Relaxed surfaces of Ti5TaC3 (C2/m)

Miller indices refer to the conventional cell with roughly a = 9.5 Å, b = 7.1 Å, c = 7.8 Å, beta = 115.1°. A slab's termination, or an adsorbate's site, needn't be the most stable one. Unless it was free, the lattice is the bulk crystal's, which may come from another functional.

A (010) slab (18 C, 6 Ta and 30 Ti atoms), relaxed in r2SCAN:
54
Lattice="7.8052 0 0 -3.7808 8.6155 0 0 0 24.8754" pbc="T T F"
Ti 3.31 1.398 7.593
Ti 2.012 4.308 7.562
Ti 0.714 7.217 7.593
C 0 0 8.768
C -1.23 2.882 8.828
C 2.651 2.885 8.834
C 1.373 5.73 8.834
C 5.254 5.733 8.828
Ta 5.88 0.869 8.925
Ti 0.698 1.999 8.873
Ti 4.637 3.728 8.941
Ti -0.613 4.888 8.941
Ti 3.327 6.616 8.873
Ta -1.855 7.746 8.925
C 3.903 0 8.959
Ti 3.253 1.466 10.342
Ti 2.012 4.308 10.324
Ti 0.772 7.15 10.342
Ti 0 0 10.999
Ti -1.242 2.851 11.005
Ti 5.267 5.765 11.005
Ti 5.23 0.587 12.438
C -0.617 1.422 12.438
C 3.254 1.41 12.438
Ti 1.295 2.296 12.438
Ta 3.962 3.461 12.438
C -1.89 4.308 12.438
C 2.012 4.308 12.438
Ta 0.062 5.154 12.438
Ti 2.73 6.319 12.438
C 0.77 7.206 12.438
C 4.642 7.193 12.438
Ti -1.206 8.028 12.438
Ti 0 0 13.876
Ti -1.242 2.851 13.871
Ti 5.267 5.765 13.871
Ti 3.253 1.466 14.534
Ti 0.772 7.15 14.534
Ti 2.012 4.308 14.552
C 3.903 0 15.916
Ti 4.637 3.728 15.934
Ti -0.613 4.888 15.934
Ta 5.88 0.869 15.951
Ti 0.698 1.999 16.002
C -1.23 2.882 16.048
C 2.651 2.885 16.042
C 1.373 5.73 16.042
C 5.254 5.733 16.048
Ti 3.327 6.616 16.002
Ta -1.855 7.746 15.951
C 0 0 16.108
Ti 3.31 1.398 17.283
Ti 2.012 4.308 17.314
Ti 0.714 7.217 17.283

A (010) slab with H added as an adsorbate (18 C, 1 H, 6 Ta and 30 Ti atoms), relaxed in r2SCAN with the first 33 atoms held:
55
Lattice="7.8052 0 0 -3.7808 8.6155 0 0 0 24.8754" pbc="T T F"
Ti 3.31 1.398 6.343
Ti 2.012 4.308 6.312
Ti 0.714 7.217 6.343
C 0 0 7.518
Ti 0.698 1.999 7.623
C -1.23 2.882 7.578
C 2.651 2.885 7.584
C 1.373 5.73 7.584
C 5.254 5.733 7.578
Ti 3.327 6.616 7.623
C 3.903 0 7.709
Ta 5.88 0.869 7.675
Ti 4.637 3.728 7.691
Ti -0.613 4.888 7.691
Ta -1.855 7.746 7.675
Ti 3.253 1.466 9.092
Ti 2.012 4.308 9.074
Ti 0.772 7.15 9.092
Ti 0 0 9.749
Ti -1.242 2.851 9.755
Ti 5.267 5.765 9.755
Ti 5.23 0.587 11.188
C -0.617 1.422 11.188
C 3.254 1.41 11.188
Ti 1.295 2.296 11.188
Ta 3.962 3.461 11.188
C -1.89 4.308 11.188
C 2.012 4.308 11.188
Ta 0.062 5.154 11.188
Ti 2.73 6.319 11.188
C 0.77 7.206 11.188
C 4.642 7.193 11.188
Ti -1.206 8.028 11.188
Ti 7.803 0.002 12.628
Ti -1.246 2.846 12.621
Ti 5.268 5.766 12.619
Ti 3.266 1.442 13.285
Ti 2.005 4.326 13.306
Ti 0.772 7.151 13.289
Ti 4.641 3.732 14.634
C 3.896 0.013 14.707
Ta 5.879 0.87 14.704
Ti 0.691 1.996 14.687
C 2.65 2.876 14.717
Ti -0.609 4.89 14.668
Ti 3.324 6.612 14.736
Ta -1.857 7.745 14.696
C -1.229 2.884 14.806
C 1.378 5.723 14.84
C 5.254 5.734 14.794
C 4.022 8.611 14.863
Ti 0.705 7.223 16.037
Ti 3.268 1.499 16.082
Ti 2.066 4.194 16.102
H 2.685 2.849 17.338

A (010) slab with H added as an adsorbate (18 C, 1 H, 6 Ta and 30 Ti atoms), relaxed in r2SCAN with the first 33 atoms held:
55
Lattice="7.8052 0 0 -3.7808 8.6155 0 0 0 24.8754" pbc="T T F"
Ti 3.31 1.398 6.343
Ti 2.012 4.308 6.312
Ti 0.714 7.217 6.343
C 0 0 7.518
Ti 0.698 1.999 7.623
C -1.23 2.882 7.578
C 2.651 2.885 7.584
C 1.373 5.73 7.584
C 5.254 5.733 7.578
Ti 3.327 6.616 7.623
C 3.903 0 7.709
Ta 5.88 0.869 7.675
Ti 4.637 3.728 7.691
Ti -0.613 4.888 7.691
Ta -1.855 7.746 7.675
Ti 3.253 1.466 9.092
Ti 2.012 4.308 9.074
Ti 0.772 7.15 9.092
Ti 0 0 9.749
Ti -1.242 2.851 9.755
Ti 5.267 5.765 9.755
Ti 5.23 0.587 11.188
C -0.617 1.422 11.188
C 3.254 1.41 11.188
Ti 1.295 2.296 11.188
Ta 3.962 3.461 11.188
C -1.89 4.308 11.188
C 2.012 4.308 11.188
Ta 0.062 5.154 11.188
Ti 2.73 6.319 11.188
C 0.77 7.206 11.188
C 4.642 7.193 11.188
Ti -1.206 8.028 11.188
Ti 6.554 2.845 12.625
Ti 5.259 5.761 12.618
Ti 4.019 8.614 12.626
Ti 3.26 1.44 13.278
Ti 1.998 4.327 13.296
Ti 0.778 7.156 13.294
C 3.906 0.021 14.711
Ta 5.897 0.871 14.711
C 2.682 2.896 14.676
Ti 4.642 3.731 14.693
Ti -0.611 4.892 14.657
Ti 3.331 6.627 14.746
Ta -1.85 7.743 14.676
C -1.234 2.881 14.816
C 1.386 5.72 14.847
C 5.247 5.731 14.795
Ti 0.721 2.007 14.851
C -3.778 8.614 14.861
Ti 3.191 1.445 16.034
Ti 0.718 7.234 16.04
Ti 1.972 4.183 16.057
H 1.492 2.343 16.736

A (010) slab with H added as an adsorbate (18 C, 1 H, 6 Ta and 30 Ti atoms), relaxed in r2SCAN with the first 33 atoms held:
55
Lattice="7.8052 0 0 -3.7808 8.6155 0 0 0 24.8754" pbc="T T F"
Ti 3.31 1.398 6.343
Ti 2.012 4.308 6.312
Ti 0.714 7.217 6.343
C 0 0 7.518
Ti 0.698 1.999 7.623
C -1.23 2.882 7.578
C 2.651 2.885 7.584
C 1.373 5.73 7.584
C 5.254 5.733 7.578
Ti 3.327 6.616 7.623
C 3.903 0 7.709
Ta 5.88 0.869 7.675
Ti 4.637 3.728 7.691
Ti -0.613 4.888 7.691
Ta -1.855 7.746 7.675
Ti 3.253 1.466 9.092
Ti 2.012 4.308 9.074
Ti 0.772 7.15 9.092
Ti 0 0 9.749
Ti -1.242 2.851 9.755
Ti 5.267 5.765 9.755
Ti 5.23 0.587 11.188
C -0.617 1.422 11.188
C 3.254 1.41 11.188
Ti 1.295 2.296 11.188
Ta 3.962 3.461 11.188
C -1.89 4.308 11.188
C 2.012 4.308 11.188
Ta 0.062 5.154 11.188
Ti 2.73 6.319 11.188
C 0.77 7.206 11.188
C 4.642 7.193 11.188
Ti -1.206 8.028 11.188
Ti -1.249 2.848 12.615
Ti 5.263 5.768 12.621
Ti 4.024 8.611 12.629
Ti 3.244 1.484 13.278
Ti 2.021 4.312 13.309
Ti 0.787 7.133 13.28
C 3.927 0.008 14.596
Ti -0.601 4.886 14.646
Ta 5.888 0.874 14.712
Ti 0.697 2.01 14.701
Ti 4.644 3.738 14.693
Ta -1.832 7.759 14.718
C -1.239 2.884 14.793
C 2.658 2.875 14.832
C 1.382 5.745 14.831
C 5.266 5.728 14.804
Ti 3.357 6.62 14.761
C 7.802 0.005 14.872
Ti 3.284 1.323 16.032
Ti 0.648 7.245 16.033
Ti 2.033 4.318 16.071
H -1.104 8.084 16.635

A (010) slab with S added as an adsorbate (18 C, 1 S, 6 Ta and 30 Ti atoms), relaxed in r2SCAN with the first 33 atoms held:
55
Lattice="7.8052 0 0 -3.7808 8.6155 0 0 0 24.8754" pbc="T T F"
Ti 3.31 1.398 6.343
Ti 2.012 4.308 6.312
Ti 0.714 7.217 6.343
C 0 0 7.518
Ti 0.698 1.999 7.623
C -1.23 2.882 7.578
C 2.651 2.885 7.584
C 1.373 5.73 7.584
C 5.254 5.733 7.578
Ti 3.327 6.616 7.623
C 3.903 0 7.709
Ta 5.88 0.869 7.675
Ti 4.637 3.728 7.691
Ti -0.613 4.888 7.691
Ta -1.855 7.746 7.675
Ti 3.253 1.466 9.092
Ti 2.012 4.308 9.074
Ti 0.772 7.15 9.092
Ti 0 0 9.749
Ti -1.242 2.851 9.755
Ti 5.267 5.765 9.755
Ti 5.23 0.587 11.188
C -0.617 1.422 11.188
C 3.254 1.41 11.188
Ti 1.295 2.296 11.188
Ta 3.962 3.461 11.188
C -1.89 4.308 11.188
C 2.012 4.308 11.188
Ta 0.062 5.154 11.188
Ti 2.73 6.319 11.188
C 0.77 7.206 11.188
C 4.642 7.193 11.188
Ti -1.206 8.028 11.188
Ti -1.249 2.849 12.623
Ti 5.264 5.763 12.618
Ti -3.781 8.614 12.626
Ti 3.241 1.441 13.287
Ti 1.989 4.316 13.307
Ti 0.774 7.151 13.281
Ti 4.649 3.729 14.645
C 3.901 0.012 14.693
Ta 5.891 0.86 14.687
C 2.688 2.895 14.711
Ti -0.611 4.889 14.654
Ti 3.324 6.633 14.711
Ta -1.851 7.74 14.671
C -1.233 2.87 14.818
C 1.379 5.733 14.843
C 5.241 5.728 14.801
C 0.004 0.003 14.855
Ti 0.704 1.999 14.947
Ti 0.723 7.242 16.031
Ti 3.21 1.441 16.089
Ti 2.018 4.204 16.107
S 1.493 2.359 17.449

A (010) slab with S added as an adsorbate (18 C, 1 S, 6 Ta and 30 Ti atoms), relaxed in r2SCAN with the first 33 atoms held:
55
Lattice="7.8052 0 0 -3.7808 8.6155 0 0 0 24.8754" pbc="T T F"
Ti 3.31 1.398 6.343
Ti 2.012 4.308 6.312
Ti 0.714 7.217 6.343
C 0 0 7.518
Ti 0.698 1.999 7.623
C -1.23 2.882 7.578
C 2.651 2.885 7.584
C 1.373 5.73 7.584
C 5.254 5.733 7.578
Ti 3.327 6.616 7.623
C 3.903 0 7.709
Ta 5.88 0.869 7.675
Ti 4.637 3.728 7.691
Ti -0.613 4.888 7.691
Ta -1.855 7.746 7.675
Ti 3.253 1.466 9.092
Ti 2.012 4.308 9.074
Ti 0.772 7.15 9.092
Ti 0 0 9.749
Ti -1.242 2.851 9.755
Ti 5.267 5.765 9.755
Ti 5.23 0.587 11.188
C -0.617 1.422 11.188
C 3.254 1.41 11.188
Ti 1.295 2.296 11.188
Ta 3.962 3.461 11.188
C -1.89 4.308 11.188
C 2.012 4.308 11.188
Ta 0.062 5.154 11.188
Ti 2.73 6.319 11.188
C 0.77 7.206 11.188
C 4.642 7.193 11.188
Ti -1.206 8.028 11.188
Ti 0.004 0 12.624
Ti -1.241 2.85 12.613
Ti -2.53 5.771 12.614
Ti 3.245 1.474 13.29
Ti 1.999 4.301 13.299
Ti 0.777 7.141 13.29
Ti 4.618 3.724 14.628
C 0.087 8.602 14.647
Ti 0.668 2.001 14.729
Ti -0.624 4.866 14.682
Ti 3.318 6.61 14.685
Ta -1.88 7.733 14.668
Ta 5.865 0.858 14.781
C -1.259 2.875 14.786
C 2.635 2.879 14.827
C 1.367 5.727 14.819
C 5.25 5.721 14.797
C 4.021 8.613 14.867
Ti 3.337 1.364 16.086
Ti 1.963 4.291 16.064
Ti 0.709 7.262 16.087
S 5.175 0.538 17.338

A (010) slab with N added as an adsorbate (18 C, 1 N, 6 Ta and 30 Ti atoms), relaxed in r2SCAN with the first 33 atoms held:
55
Lattice="7.8052 0 0 -3.7808 8.6155 0 0 0 24.8754" pbc="T T F"
Ti 3.31 1.398 6.343
Ti 2.012 4.308 6.312
Ti 0.714 7.217 6.343
C 0 0 7.518
Ti 0.698 1.999 7.623
C -1.23 2.882 7.578
C 2.651 2.885 7.584
C 1.373 5.73 7.584
C 5.254 5.733 7.578
Ti 3.327 6.616 7.623
C 3.903 0 7.709
Ta 5.88 0.869 7.675
Ti 4.637 3.728 7.691
Ti -0.613 4.888 7.691
Ta -1.855 7.746 7.675
Ti 3.253 1.466 9.092
Ti 2.012 4.308 9.074
Ti 0.772 7.15 9.092
Ti 0 0 9.749
Ti -1.242 2.851 9.755
Ti 5.267 5.765 9.755
Ti 5.23 0.587 11.188
C -0.617 1.422 11.188
C 3.254 1.41 11.188
Ti 1.295 2.296 11.188
Ta 3.962 3.461 11.188
C -1.89 4.308 11.188
C 2.012 4.308 11.188
Ta 0.062 5.154 11.188
Ti 2.73 6.319 11.188
C 0.77 7.206 11.188
C 4.642 7.193 11.188
Ti -1.206 8.028 11.188
Ti 0.002 0 12.627
Ti -1.25 2.849 12.626
Ti 5.265 5.763 12.619
Ti 3.236 1.403 13.291
Ti 1.956 4.334 13.312
Ti 0.768 7.15 13.282
C 2.723 2.909 14.582
C 3.895 0.014 14.716
Ta 5.888 0.846 14.682
Ti 4.645 3.722 14.672
Ti -0.619 4.9 14.672
Ti 3.309 6.638 14.704
Ta -1.85 7.727 14.687
C -1.249 2.865 14.832
C 5.216 5.719 14.81
C 1.376 5.727 14.858
C -3.779 8.611 14.858
Ti 0.703 2.006 14.976
Ti 0.688 7.221 16.047
Ti 3.121 1.49 16.122
Ti 2.029 4.126 16.131
N 1.594 2.417 16.766

A (010) slab with N added as an adsorbate (18 C, 1 N, 6 Ta and 30 Ti atoms), relaxed in r2SCAN with the first 33 atoms held:
55
Lattice="7.8052 0 0 -3.7808 8.6155 0 0 0 24.8754" pbc="T T F"
Ti 3.31 1.398 6.343
Ti 2.012 4.308 6.312
Ti 0.714 7.217 6.343
C 0 0 7.518
Ti 0.698 1.999 7.623
C -1.23 2.882 7.578
C 2.651 2.885 7.584
C 1.373 5.73 7.584
C 5.254 5.733 7.578
Ti 3.327 6.616 7.623
C 3.903 0 7.709
Ta 5.88 0.869 7.675
Ti 4.637 3.728 7.691
Ti -0.613 4.888 7.691
Ta -1.855 7.746 7.675
Ti 3.253 1.466 9.092
Ti 2.012 4.308 9.074
Ti 0.772 7.15 9.092
Ti 0 0 9.749
Ti -1.242 2.851 9.755
Ti 5.267 5.765 9.755
Ti 5.23 0.587 11.188
C -0.617 1.422 11.188
C 3.254 1.41 11.188
Ti 1.295 2.296 11.188
Ta 3.962 3.461 11.188
C -1.89 4.308 11.188
C 2.012 4.308 11.188
Ta 0.062 5.154 11.188
Ti 2.73 6.319 11.188
C 0.77 7.206 11.188
C 4.642 7.193 11.188
Ti -1.206 8.028 11.188
Ti -0.003 0.01 12.623
Ti -1.241 2.849 12.615
Ti 5.271 5.761 12.615
Ti 3.204 1.495 13.294
Ti 2.018 4.31 13.3
Ti 0.765 7.095 13.29
C 3.955 0.021 14.496
Ta 5.887 0.87 14.691
Ti 0.691 2.02 14.715
Ti 4.632 3.747 14.679
Ti -0.594 4.872 14.659
Ti 3.34 6.604 14.711
C -1.25 2.884 14.803
C 2.653 2.888 14.817
C 1.386 5.732 14.813
C 5.282 5.745 14.791
C 0.003 0 14.879
Ta -1.836 7.759 14.882
Ti 3.321 1.303 16.112
Ti 2.003 4.304 16.071
Ti 0.676 7.287 16.105
N -0.918 8.16 16.697

A (010) slab with Cl added as an adsorbate (18 C, 1 Cl, 6 Ta and 30 Ti atoms), relaxed in r2SCAN with the first 33 atoms held:
55
Lattice="7.8052 0 0 -3.7808 8.6155 0 0 0 24.8754" pbc="T T F"
Ti 3.31 1.398 6.343
Ti 2.012 4.308 6.312
Ti 0.714 7.217 6.343
C 0 0 7.518
Ti 0.698 1.999 7.623
C -1.23 2.882 7.578
C 2.651 2.885 7.584
C 1.373 5.73 7.584
C 5.254 5.733 7.578
Ti 3.327 6.616 7.623
C 3.903 0 7.709
Ta 5.88 0.869 7.675
Ti 4.637 3.728 7.691
Ti -0.613 4.888 7.691
Ta -1.855 7.746 7.675
Ti 3.253 1.466 9.092
Ti 2.012 4.308 9.074
Ti 0.772 7.15 9.092
Ti 0 0 9.749
Ti -1.242 2.851 9.755
Ti 5.267 5.765 9.755
Ti 5.23 0.587 11.188
C -0.617 1.422 11.188
C 3.254 1.41 11.188
Ti 1.295 2.296 11.188
Ta 3.962 3.461 11.188
C -1.89 4.308 11.188
C 2.012 4.308 11.188
Ta 0.062 5.154 11.188
Ti 2.73 6.319 11.188
C 0.77 7.206 11.188
C 4.642 7.193 11.188
Ti -1.206 8.028 11.188
Ti -1.246 2.849 12.618
Ti 5.269 5.767 12.618
Ti -3.78 8.614 12.627
Ti 3.254 1.465 13.288
Ti 2.019 4.294 13.31
Ti 0.765 7.166 13.289
Ti -0.613 4.884 14.617
Ta 5.882 0.871 14.698
Ti 0.7 2.003 14.734
Ti 4.64 3.73 14.669
Ti 3.337 6.616 14.68
Ta -1.854 7.745 14.694
C 0.126 8.608 14.691
C -1.226 2.882 14.794
C 2.651 2.889 14.837
C 1.373 5.74 14.761
C 5.26 5.732 14.797
C 0.003 0.003 14.857
Ti 3.321 1.39 16.036
Ti 1.982 4.382 16.107
Ti 0.742 7.164 16.088
Cl 1.328 5.759 17.998

A (010) slab with Cl added as an adsorbate (18 C, 1 Cl, 6 Ta and 30 Ti atoms), relaxed in r2SCAN with the first 33 atoms held:
55
Lattice="7.8052 0 0 -3.7808 8.6155 0 0 0 24.8754" pbc="T T F"
Ti 3.31 1.398 6.343
Ti 2.012 4.308 6.312
Ti 0.714 7.217 6.343
C 0 0 7.518
Ti 0.698 1.999 7.623
C -1.23 2.882 7.578
C 2.651 2.885 7.584
C 1.373 5.73 7.584
C 5.254 5.733 7.578
Ti 3.327 6.616 7.623
C 3.903 0 7.709
Ta 5.88 0.869 7.675
Ti 4.637 3.728 7.691
Ti -0.613 4.888 7.691
Ta -1.855 7.746 7.675
Ti 3.253 1.466 9.092
Ti 2.012 4.308 9.074
Ti 0.772 7.15 9.092
Ti 0 0 9.749
Ti -1.242 2.851 9.755
Ti 5.267 5.765 9.755
Ti 5.23 0.587 11.188
C -0.617 1.422 11.188
C 3.254 1.41 11.188
Ti 1.295 2.296 11.188
Ta 3.962 3.461 11.188
C -1.89 4.308 11.188
C 2.012 4.308 11.188
Ta 0.062 5.154 11.188
Ti 2.73 6.319 11.188
C 0.77 7.206 11.188
C 4.642 7.193 11.188
Ti -1.206 8.028 11.188
Ti 0 0 12.625
Ti -1.242 2.85 12.617
Ti 5.267 5.766 12.617
Ti 3.257 1.457 13.285
Ti 2.012 4.308 13.309
Ti 0.767 7.159 13.285
Ti 4.64 3.727 14.635
Ti -0.616 4.888 14.635
C 3.903 0 14.675
Ta 5.884 0.874 14.704
Ti 0.697 1.998 14.699
Ti 3.327 6.618 14.699
Ta -1.859 7.741 14.704
C -1.224 2.886 14.796
C 2.658 2.868 14.822
C 1.366 5.748 14.822
C 5.249 5.729 14.796
C 0 0 14.862
Ti 3.323 1.378 16.052
Ti 2.012 4.308 16.104
Ti 0.701 7.238 16.052
Cl 2.012 4.308 18.369

A (010) slab with OH added as an adsorbate (18 C, 1 H, 1 O, 6 Ta and 30 Ti atoms), relaxed in r2SCAN with the first 33 atoms held:
56
Lattice="7.8052 0 0 -3.7808 8.6155 0 0 0 24.8754" pbc="T T F"
Ti 3.31 1.398 6.343
Ti 2.012 4.308 6.312
Ti 0.714 7.217 6.343
C 0 0 7.518
Ti 0.698 1.999 7.623
C -1.23 2.882 7.578
C 2.651 2.885 7.584
C 1.373 5.73 7.584
C 5.254 5.733 7.578
Ti 3.327 6.616 7.623
C 3.903 0 7.709
Ta 5.88 0.869 7.675
Ti 4.637 3.728 7.691
Ti -0.613 4.888 7.691
Ta -1.855 7.746 7.675
Ti 3.253 1.466 9.092
Ti 2.012 4.308 9.074
Ti 0.772 7.15 9.092
Ti 0 0 9.749
Ti -1.242 2.851 9.755
Ti 5.267 5.765 9.755
Ti 5.23 0.587 11.188
C -0.617 1.422 11.188
C 3.254 1.41 11.188
Ti 1.295 2.296 11.188
Ta 3.962 3.461 11.188
C -1.89 4.308 11.188
C 2.012 4.308 11.188
Ta 0.062 5.154 11.188
Ti 2.73 6.319 11.188
C 0.77 7.206 11.188
C 4.642 7.193 11.188
Ti -1.206 8.028 11.188
Ti 7.802 0.001 12.627
Ti -1.246 2.848 12.618
Ti 5.272 5.767 12.618
Ti 3.266 1.436 13.287
Ti 2.002 4.332 13.309
Ti 0.77 7.151 13.291
Ti 4.64 3.735 14.608
C 3.896 0.009 14.712
Ta 5.875 0.872 14.701
Ti 0.683 1.996 14.664
C 2.649 2.873 14.718
Ti -0.61 4.884 14.674
Ti 3.325 6.607 14.741
Ta -1.86 7.749 14.702
C -1.237 2.884 14.798
C 5.256 5.736 14.794
C 1.376 5.722 14.854
C 4.016 8.61 14.856
Ti 0.704 7.223 16.042
Ti 3.256 1.5 16.096
Ti 2.066 4.181 16.113
O 2.693 2.85 17.515
H 2.747 2.847 18.472

A (010) slab with OH added as an adsorbate (18 C, 1 H, 1 O, 6 Ta and 30 Ti atoms), relaxed in r2SCAN with the first 33 atoms held:
56
Lattice="7.8052 0 0 -3.7808 8.6155 0 0 0 24.8754" pbc="T T F"
Ti 3.31 1.398 6.343
Ti 2.012 4.308 6.312
Ti 0.714 7.217 6.343
C 0 0 7.518
Ti 0.698 1.999 7.623
C -1.23 2.882 7.578
C 2.651 2.885 7.584
C 1.373 5.73 7.584
C 5.254 5.733 7.578
Ti 3.327 6.616 7.623
C 3.903 0 7.709
Ta 5.88 0.869 7.675
Ti 4.637 3.728 7.691
Ti -0.613 4.888 7.691
Ta -1.855 7.746 7.675
Ti 3.253 1.466 9.092
Ti 2.012 4.308 9.074
Ti 0.772 7.15 9.092
Ti 0 0 9.749
Ti -1.242 2.851 9.755
Ti 5.267 5.765 9.755
Ti 5.23 0.587 11.188
C -0.617 1.422 11.188
C 3.254 1.41 11.188
Ti 1.295 2.296 11.188
Ta 3.962 3.461 11.188
C -1.89 4.308 11.188
C 2.012 4.308 11.188
Ta 0.062 5.154 11.188
Ti 2.73 6.319 11.188
C 0.77 7.206 11.188
C 4.642 7.193 11.188
Ti -1.206 8.028 11.188
Ti 6.549 2.842 12.625
Ti 5.255 5.759 12.618
Ti 4.014 8.614 12.626
Ti 3.267 1.441 13.282
Ti 1.999 4.329 13.3
Ti 0.784 7.16 13.288
Ti -0.607 4.889 14.647
C 3.909 0.016 14.704
Ta 5.895 0.868 14.711
C 2.683 2.897 14.687
Ti 4.644 3.732 14.692
Ta -1.848 7.746 14.668
Ti 0.712 2.007 14.806
C -1.235 2.88 14.824
C 1.385 5.729 14.826
C 5.246 5.731 14.797
Ti 3.332 6.628 14.752
C 0.006 0.002 14.869
Ti 0.714 7.225 16.036
Ti 3.157 1.421 16.056
Ti 1.933 4.178 16.073
O 1.587 2.382 17.027
H 0.99 2.093 17.724
